Relaxed surfaces of CuSiP2 (I-42d)

Miller indices refer to the conventional cell with roughly a = 5.2 Å, c = 10.4 Å. A slab's termination, or an adsorbate's site, needn't be the most stable one. Unless it was free, the lattice is the bulk crystal's, which may come from another functional.

A (110) slab with H2O added as an adsorbate (6 Cu, 2 H, 1 O, 12 P and 6 Si atoms), relaxed in r2SCAN with the first 12 atoms held:
27
Lattice="6.3342 0 0 -1.9674 6.0209 0 0 0 23.448" pbc="T T F"
P -0.205 2.16 5.758
P 2.391 4.962 5.761
Cu 1.859 2.885 6.188
Si 6 0.094 6.515
Cu 3.455 0.049 7.524
Si -0.916 3.061 7.683
P -0.66 5.295 7.735
P 3.278 2.325 7.767
Cu 0.065 0.027 9.473
P 0.054 2.288 9.578
Si 2.158 3.097 9.576
P 2.276 5.363 9.563
Si 3.168 0.096 11.394
P 3.244 2.373 11.423
Cu -0.955 3.067 11.412
P -0.914 5.323 11.385
P 0.193 2.322 13.177
P 2.298 5.333 13.211
Si 0.075 0.057 13.284
Cu 2.352 3.068 13.407
Cu 2.928 0.037 14.808
Si 5.306 3.088 14.88
P 3.377 2.142 15.192
P -1.091 5.286 15.246
H 1.065 2.632 16.077
O 0.112 2.493 16.31
H 0.019 1.52 16.403

A (110) slab with H2O added as an adsorbate (6 Cu, 2 H, 1 O, 12 P and 6 Si atoms), relaxed in r2SCAN with the first 12 atoms held:
27
Lattice="6.3342 0 0 -1.9674 6.0209 0 0 0 23.448" pbc="T T F"
P -0.205 2.16 5.758
P 2.391 4.962 5.761
Cu 1.859 2.885 6.188
Si 6 0.094 6.515
Cu 3.455 0.049 7.524
Si -0.916 3.061 7.683
P -0.66 5.295 7.735
P 3.278 2.325 7.767
Cu 0.065 0.027 9.473
P 0.054 2.288 9.578
Si 2.158 3.097 9.576
P 2.276 5.363 9.563
P 3.325 2.32 11.289
Si 3.157 0.085 11.38
P -0.905 5.276 11.362
Cu -0.876 3.011 11.523
P 0.477 2.232 13.166
Si -1.796 6.006 13.291
Cu 2.632 2.826 13.359
P 2.245 5.689 13.414
Si 4.993 2.976 14.172
Cu 1.002 4.186 14.615
P 3.67 1.329 14.836
P -1.107 4.944 15.147
H 2.91 4.271 16.383
H 2.284 2.88 16.514
O 2.052 3.818 16.465

A (110) slab with NH3 added as an adsorbate (6 Cu, 3 H, 1 N, 12 P and 6 Si atoms), relaxed in r2SCAN with the first 12 atoms held:
28
Lattice="6.3342 0 0 -1.9674 6.0209 0 0 0 23.448" pbc="T T F"
P -0.205 2.16 5.758
P 2.391 4.962 5.761
Cu 1.859 2.885 6.188
Si 6 0.094 6.515
Cu 3.455 0.049 7.524
Si -0.916 3.061 7.683
P -0.66 5.295 7.735
P 3.278 2.325 7.767
Cu 0.065 0.027 9.473
P 0.054 2.288 9.578
Si 2.158 3.097 9.576
P 2.276 5.363 9.563
Si 3.169 0.096 11.393
P 3.247 2.372 11.422
Cu -0.952 3.065 11.416
P -0.912 5.321 11.387
P 0.206 2.325 13.178
P 2.3 5.339 13.213
Si 0.074 0.066 13.281
Cu 2.361 3.074 13.399
Cu 2.932 0.07 14.801
Si -0.993 3.096 14.889
P 3.394 2.171 15.185
P -1.079 5.297 15.235
H 1.113 2.781 16.173
H 0.093 1.516 16.425
N 0.128 2.54 16.357
H -0.157 2.939 17.248

A (110) slab with NH3 added as an adsorbate (6 Cu, 3 H, 1 N, 12 P and 6 Si atoms), relaxed in r2SCAN with the first 12 atoms held:
28
Lattice="6.3342 0 0 -1.9674 6.0209 0 0 0 23.448" pbc="T T F"
P -0.205 2.16 5.758
P 2.391 4.962 5.761
Cu 1.859 2.885 6.188
Si 6 0.094 6.515
Cu 3.455 0.049 7.524
Si -0.916 3.061 7.683
P -0.66 5.295 7.735
P 3.278 2.325 7.767
Cu 0.065 0.027 9.473
P 0.054 2.288 9.578
Si 2.158 3.097 9.576
P 2.276 5.363 9.563
P 3.322 2.319 11.293
Si 3.155 0.084 11.379
P -0.905 5.272 11.359
Cu -0.878 3.008 11.524
P 0.479 2.234 13.17
Si -1.801 6.01 13.281
Cu 2.635 2.827 13.368
P 2.243 5.671 13.405
Si 4.991 2.969 14.168
Cu 1.036 4.183 14.677
P 3.672 1.309 14.831
P -1.099 4.944 15.129
N 1.952 3.78 16.494
H 2.879 4.205 16.475
H 2.085 2.784 16.642
H 1.443 4.16 17.284

A (110) slab (6 Cu, 12 P and 6 Si atoms), relaxed in r2SCAN with the first 12 atoms held:
24
Lattice="6.3342 0 0 -1.9674 6.0209 0 0 0 23.448" pbc="T T F"
P -0.205 2.16 5.758
P 2.391 4.962 5.761
Cu 1.859 2.885 6.188
Si 6 0.094 6.515
Cu 3.455 0.049 7.524
Si -0.916 3.061 7.683
P -0.66 5.295 7.735
P 3.278 2.325 7.767
Cu 0.065 0.027 9.473
P 0.054 2.288 9.578
Si 2.158 3.097 9.576
P 2.276 5.363 9.563
Si 3.141 0.088 11.372
P 3.26 2.355 11.386
P -0.932 5.302 11.37
Cu -0.918 3.042 11.472
P 0.32 2.291 13.212
P 2.29 5.337 13.183
Si 0.061 0.058 13.262
Cu 2.473 3.062 13.425
Si 5.013 3.114 14.433
Cu 0.873 5.908 14.763
P 3.375 1.963 15.196
P -1.19 5.181 15.185
